Relaxed surfaces of Lu2Mn2B7C (Pmc21)

Miller indices refer to the conventional cell with roughly a = 3.4 Å, b = 5.8 Å, c = 11.2 Å. A slab's termination, or an adsorbate's site, needn't be the most stable one. Unless it was free, the lattice is the bulk crystal's, which may come from another functional.

A (121) slab (70 B, 10 C, 20 Lu and 20 Mn atoms, net moment 1.9 μB), relaxed in r2SCAN with the first 48 atoms held:
120
Lattice="8.91 0 0 2.596 11.4017 0 0 0 24.9815" pbc="T T F"
B 3.247 0.869 10.637
Lu 5.117 2.686 10.563
B 6.763 6.519 10.615
Lu 8.633 8.389 10.553
Mn 9.581 3.372 10.709
Mn 4.169 9.079 10.677
C 6.354 9.5 10.708
C 7.396 3.774 10.839
B 2.851 3.953 10.766
B 10.899 9.638 10.844
B 7.703 2.177 10.895
B 2.302 7.914 10.882
B 7.263 10.15 11.931
B 4.391 0.556 11.954
B 8.214 4.587 11.983
B 7.907 6.311 11.953
B 3.891 4.415 12.108
Mn 6.027 5.093 12.132
B 2.94 10.262 12.112
B 8.852 1.948 12.234
B 3.451 7.619 12.209
Mn 5.126 10.787 12.165
Lu 6.975 0.052 12.284
Lu 1.583 5.754 12.275
Lu 2.521 2.263 12.718
Lu 6.037 7.965 12.708
B 0.651 0.445 12.792
B 4.167 6.096 12.771
Mn 10.483 8.656 12.832
Mn 6.985 2.949 12.865
B 9.165 3.529 12.922
C 3.758 9.077 12.864
C 4.8 3.351 12.995
B 8.616 7.491 13.038
B 8.303 9.215 12.999
B 5.107 1.753 13.05
B 1.795 0.132 14.109
B 5.618 4.163 14.139
B 5.311 5.888 14.108
B 4.667 9.727 14.087
B 1.294 3.991 14.264
Mn 3.431 4.669 14.288
B 9.254 9.839 14.268
Mn 2.53 10.364 14.321
B 6.256 1.525 14.39
Lu 7.897 5.331 14.43
B 9.765 7.196 14.364
Lu 6.975 11.03 14.439
Mn 7.704 0.197 7.822
B 0.624 1.306 7.785
B 4.357 5.457 7.772
Mn 2.28 5.987 7.778
B 4.133 7.055 7.785
B 3.465 11.102 7.797
B 8.999 5.297 7.881
Lu 6.788 6.553 7.934
B 8.032 11.085 7.871
Lu 3.252 0.898 7.965
B 5.076 2.758 8.088
B 8.571 8.457 8.053
B 5.808 1.26 8.424
Lu 7.752 3.129 8.368
B 9.334 6.973 8.386
Lu 2.369 8.84 8.39
Mn 6.768 9.481 8.429
Mn 3.303 3.743 8.525
B 5.408 4.35 8.544
C 8.926 9.947 8.517
B 1.368 2.631 8.63
C 1.059 4.239 8.608
B 4.567 10.075 8.629
B 4.883 8.317 8.654
B 6.956 0.956 9.805
B 1.885 5.014 9.818
B 1.576 6.737 9.802
B 9.83 10.594 9.804
B 6.484 4.849 9.93
B 5.543 10.688 9.939
Mn 8.652 5.52 9.996
B 6.042 8.041 10.039
Mn 7.719 11.173 10.017
B 2.525 2.367 10.077
Lu 0.668 0.495 10.21
Lu 4.189 6.183 10.19
Lu 8.817 1.839 14.793
Lu 3.422 7.534 14.777
B 1.573 5.659 14.923
B 6.953 0.009 14.976
Mn 4.352 2.518 15.022
Mn 7.859 8.227 14.977
C 10.071 8.661 15.046
C 2.217 2.955 15.134
B 6.575 3.111 15.106
B 5.737 8.787 15.15
B 2.526 1.331 15.19
B 6.037 7.054 15.179
B 3.021 3.736 16.347
B 2.706 5.457 16.328
B 11 9.325 16.315
B 10.682 11.103 16.366
B 7.671 3.605 16.515
Mn 9.744 4.25 16.461
B 6.706 9.405 16.522
Mn 8.804 9.929 16.54
B 3.72 1.064 16.607
Lu 5.277 4.872 16.649
B 7.219 6.758 16.567
Lu 4.337 10.578 16.6
B 7.95 5.232 16.933
B 7.063 11.003 16.949
Lu 9.74 7.117 17.01
C 7.63 8.229 17.035
Lu 6.256 1.455 17.083
C 8.653 2.489 17.131
B 4.108 2.674 17.139
B 8.861 1.021 17.184
B 3.456 6.727 17.192
Mn 5.29 7.811 17.183
B 3.211 8.332 17.192
Mn 1.869 2.051 17.299

A (104) slab (70 B, 10 C, 20 Lu and 20 Mn atoms), relaxed in r2SCAN with the first 48 atoms held:
120
Lattice="5.7556 0 0 0 17.613 0 0 0 24.9779" pbc="T T F"
Lu 0.714 4.615 10.527
Lu 5.042 13.421 10.527
Mn 5.058 0.312 10.649
B 2.277 2.446 10.568
Mn 0.698 9.118 10.649
B 3.479 11.253 10.568
B 4.95 2.538 10.679
B 0.805 11.345 10.679
B 1.597 7.083 10.851
B 5.573 7.104 10.877
B 0.183 15.911 10.877
B 4.159 15.889 10.851
B 2.704 3.575 11.94
B 3.052 12.382 11.94
B 4.476 3.609 11.982
B 1.28 12.416 11.982
C 2.071 8.071 12.053
C 3.685 16.878 12.053
Mn 3.575 1.559 12.165
B 5.088 8.174 12.178
Mn 2.18 10.365 12.165
B 0.668 16.98 12.178
Lu 3.591 6.046 12.268
Lu 2.165 14.853 12.268
Lu 0.714 1.988 12.688
B 3.479 8.626 12.728
Lu 5.042 10.795 12.688
B 2.277 17.433 12.728
Mn 0.698 6.492 12.809
B 0.805 8.718 12.839
Mn 5.058 15.298 12.809
B 4.95 17.525 12.839
B 1.597 4.456 13.011
B 5.573 4.478 13.037
B 0.183 13.284 13.037
B 4.159 13.263 13.011
B 2.704 0.949 14.101
B 4.476 0.983 14.142
B 1.28 9.789 14.142
B 3.052 9.755 14.101
C 2.071 5.445 14.214
C 3.685 14.251 14.214
B 5.088 5.547 14.338
Mn 2.18 7.739 14.325
B 0.668 14.354 14.338
Mn 3.575 16.545 14.325
Lu 3.591 3.42 14.428
Lu 2.165 12.226 14.428
Mn 3.579 6.789 7.784
B 2.785 8.761 7.773
B 4.411 8.773 7.778
Mn 2.177 15.596 7.784
B 1.344 17.579 7.778
B 2.97 17.568 7.773
Lu 2.192 2.497 7.938
C 3.644 4.408 7.942
Lu 3.564 11.304 7.938
C 2.112 13.214 7.942
B 0.695 4.544 8.017
B 5.061 13.35 8.018
Mn 5.097 2.976 8.411
B 2.271 5.032 8.424
B 4.938 5.138 8.447
Lu 0.712 7.304 8.378
Mn 0.659 11.783 8.411
B 3.485 13.838 8.424
B 0.818 13.944 8.447
Lu 5.043 16.11 8.378
B 0.179 0.901 8.635
B 5.577 9.708 8.635
B 4.133 0.901 8.662
B 1.623 9.708 8.662
B 2.705 6.168 9.791
B 4.467 6.198 9.82
B 1.289 15.005 9.82
B 3.051 14.975 9.791
C 3.672 1.91 9.904
C 2.083 10.717 9.904
B 0.669 1.982 9.999
Mn 3.592 4.178 10.018
B 5.087 10.788 9.999
Mn 2.164 12.984 10.018
Lu 3.589 8.679 10.177
Lu 2.167 17.486 10.177
Lu 5.031 8.141 14.755
Lu 0.725 16.948 14.755
B 3.47 5.996 14.898
B 2.286 14.803 14.898
Mn 0.705 3.853 14.958
B 0.808 6.078 15.029
Mn 5.051 12.66 14.958
B 4.948 14.885 15.029
B 1.597 1.86 15.152
B 5.566 1.881 15.186
B 0.19 10.687 15.186
B 4.159 10.666 15.152
C 2.083 2.857 16.444
B 3.048 7.135 16.353
B 1.283 7.166 16.375
C 3.672 11.664 16.444
B 2.707 15.942 16.353
B 4.473 15.973 16.375
Lu 3.588 0.734 16.614
B 5.083 2.949 16.561
Mn 2.194 5.08 16.553
Lu 2.167 9.54 16.614
B 0.672 11.755 16.561
Mn 3.561 13.886 16.553
B 3.483 3.455 16.905
B 2.272 12.261 16.905
Lu 5.033 5.53 17.014
Lu 0.722 14.336 17.014
Mn 0.712 1.231 17.129
B 0.825 3.552 17.114
Mn 5.044 10.038 17.129
B 4.931 12.358 17.114
B 0.104 8.101 17.192
B 4.227 8.071 17.167
B 1.528 16.878 17.167
B 5.651 16.908 17.193

A (112) slab (56 B, 8 C, 16 Lu and 16 Mn atoms, net moment 2.8 μB), relaxed in r2SCAN with the first 38 atoms held:
96
Lattice="6.6852 0 0 -3.2253 12.6278 0 0 0 26.1637" pbc="T T F"
Mn 0.894 0.19 11.148
B -1.902 8.102 11.195
C -0.812 6.901 11.293
Mn -0.382 2.279 11.39
B 2.716 11.343 11.513
B 4.32 1.312 11.791
Mn 3.826 6.174 11.777
C 5.533 0.206 12.021
Lu 0.134 11.521 12.113
B 2.203 4.726 12.166
B -1.493 9.483 12.191
B 0.4 7.343 12.333
B -2.437 10.953 12.331
Lu 2.611 8.846 12.365
B 1.785 6.332 12.728
B 4.688 2.787 12.808
Lu -0.369 4.871 12.756
Lu 2.11 2.195 13.008
B 3.735 4.276 12.952
B 0.032 9.018 12.965
B -0.063 0.81 13.063
B -2.02 12.331 13.33
Mn -1.583 7.564 13.356
B -0.472 2.416 13.631
Mn 2.624 11.46 13.742
B 3.054 6.744 13.789
C 4.143 5.543 13.888
Mn 4.573 0.921 13.984
B 0.986 9.985 14.107
Mn 2.096 4.817 14.371
B -0.635 12.583 14.385
C 0.578 11.477 14.615
Lu -1.596 10.163 14.707
B 0.473 3.368 14.76
B 3.462 8.126 14.785
B -1.33 5.985 14.927
B 2.518 9.596 14.925
Lu 0.881 7.488 14.959
Lu -1.172 4.905 7.856
B 1.305 5.452 7.86
B 3.312 3.455 8.023
B 0.479 6.865 8.019
B 4.558 2.458 8.281
B 2.892 5.04 8.448
Mn 2.665 1.455 8.54
Mn 1.298 3.638 8.77
C 0.801 8.217 8.782
B -0.184 9.389 8.755
B 0.943 0.084 9.014
B -0.658 2.663 9.131
Mn -1.173 7.543 9.118
C 0.561 1.59 9.397
Lu 5.152 0.225 9.477
B 3.894 6.078 9.509
B 0.187 10.787 9.62
B 2.058 8.708 9.739
Lu -2.34 10.258 9.669
B -0.724 12.262 9.756
B 3.485 7.71 10.092
B -0.291 4.121 10.22
Lu 1.413 6.273 10.213
B 1.734 10.344 10.332
B -1.248 5.623 10.364
B 1.636 2.172 10.493
Lu 3.837 3.59 10.495
B 2.923 1.039 10.768
Mn 0.113 8.854 10.821
B 1.244 3.765 11.044
Lu 4.535 3.529 15.263
B 0.06 4.993 15.331
B 2.932 1.416 15.439
B 2 2.918 15.575
B -1.701 7.661 15.591
Lu 0.342 0.804 15.705
B 1.647 12.072 15.715
Mn 3.356 6.182 15.95
B 2.922 10.955 16.019
B 4.484 1.053 16.286
B 1.328 5.408 16.417
Mn 0.923 10.054 16.377
C 2.438 4.217 16.483
Mn -0.39 12.173 16.653
B -0.694 8.678 16.793
B -2.263 11.142 16.865
Mn 0.312 3.491 16.96
C -1.122 10.203 17.056
B 5.414 2.161 17.217
B 1.743 6.828 17.449
B 0.863 8.25 17.37
Lu 3.424 8.769 17.361
B 3.697 4.666 17.565
Lu -0.896 6.158 17.597
B 5.103 3.678 17.736
Lu 2.903 2.262 17.898
B 3.339 6.357 18.055
Mn 1.742 4.943 18.618

A (111) slab (56 B, 8 C, 16 Lu and 16 Mn atoms, net moment 1.3 μB), relaxed in r2SCAN with the first 36 atoms held:
96
Lattice="6.6852 0 0 1.73 11.5648 0 0 0 26.6068" pbc="T T F"
Mn 6.303 4.431 11.325
B 6.718 11.352 11.348
B 2.203 6.99 11.532
Mn 0.894 2.341 11.558
B 1.785 8.682 11.72
B 4.32 3.579 11.932
Lu 6.317 7.263 12.074
Mn 5.102 10.022 12.055
B 5.941 0.986 12.244
C 5.533 2.553 12.404
B 3.735 6.728 12.399
B 4.688 5.244 12.593
B 3.054 9.321 12.661
Lu 3.359 1.294 12.789
Lu 2.11 4.713 12.92
C 4.143 8.173 13.026
B 0.788 0.79 13.128
B 6.622 3.375 13.285
B 3.462 10.891 13.322
B 6.214 5.067 13.478
Lu 7.566 10.308 13.634
Mn 2.096 7.573 13.661
B 1.205 2.357 13.793
B 5.356 8.836 13.941
Mn 4.573 3.69 14.158
B 4.988 10.611 14.18
Mn 5.85 1.6 14.39
B 7.158 6.249 14.364
B 6.741 7.94 14.552
B 2.59 2.838 14.765
Lu 4.587 6.522 14.907
Mn 3.372 9.281 14.887
B 4.211 0.245 15.076
C 3.803 1.812 15.237
B 2.005 5.987 15.231
B 2.958 4.503 15.425
B 3.194 4.794 7.798
Mn 5.46 8.997 7.842
B 2.936 6.416 8
Lu 2.542 0.203 8.052
B 4.494 3.88 8.315
Mn 1.276 5.238 8.442
B 2.078 10.39 8.482
B 6.712 0.412 8.678
Mn 2.665 3.064 8.749
B 3.871 7.669 8.685
B 3.456 9.422 8.838
B 5.987 4.317 9.081
Lu 1.399 8.033 9.219
B 0.928 1.754 9.338
Mn 6.856 10.736 9.263
C 0.525 3.325 9.528
B 5.456 7.458 9.539
B 6.379 5.981 9.744
B 4.769 10.056 9.817
Lu 5.123 2.028 9.897
Lu 3.881 5.501 10.145
C 5.878 8.922 10.182
B 2.502 1.51 10.295
B 1.629 4.12 10.446
B 3.458 0.058 10.457
B 1.223 5.799 10.659
Mn 3.819 8.33 10.79
Lu 2.636 11.057 10.89
B 2.919 3.085 10.973
B 7.076 9.568 11.113
B 1.336 8.585 15.508
Lu 1.61 0.534 15.566
Lu 7.045 3.981 15.699
C 2.443 7.444 15.873
B 5.767 0.046 15.971
B 4.902 2.637 16.122
B 1.758 10.142 16.167
B 4.468 4.316 16.364
Mn 7.03 6.82 16.452
Lu 5.786 9.508 16.454
B 6.159 1.604 16.684
B 3.651 8.103 16.826
Mn 2.841 2.927 17.034
B 3.267 9.863 17.112
Mn 4.132 0.854 17.278
B 5.412 5.498 17.294
B 5.044 7.208 17.413
B 0.919 2.136 17.704
Lu 2.814 5.76 17.742
Mn 1.655 8.534 17.802
C 2.142 1.118 17.857
B 4.25 11.175 17.883
B 1.227 3.778 18.068
B 7.016 5.253 18.067
B 6.405 7.832 18.339
C 7.504 6.749 18.423
Lu 8.382 11.378 18.416
Lu 5.399 3.245 18.488
B 5.904 10.863 18.547
B 6.738 9.487 18.75
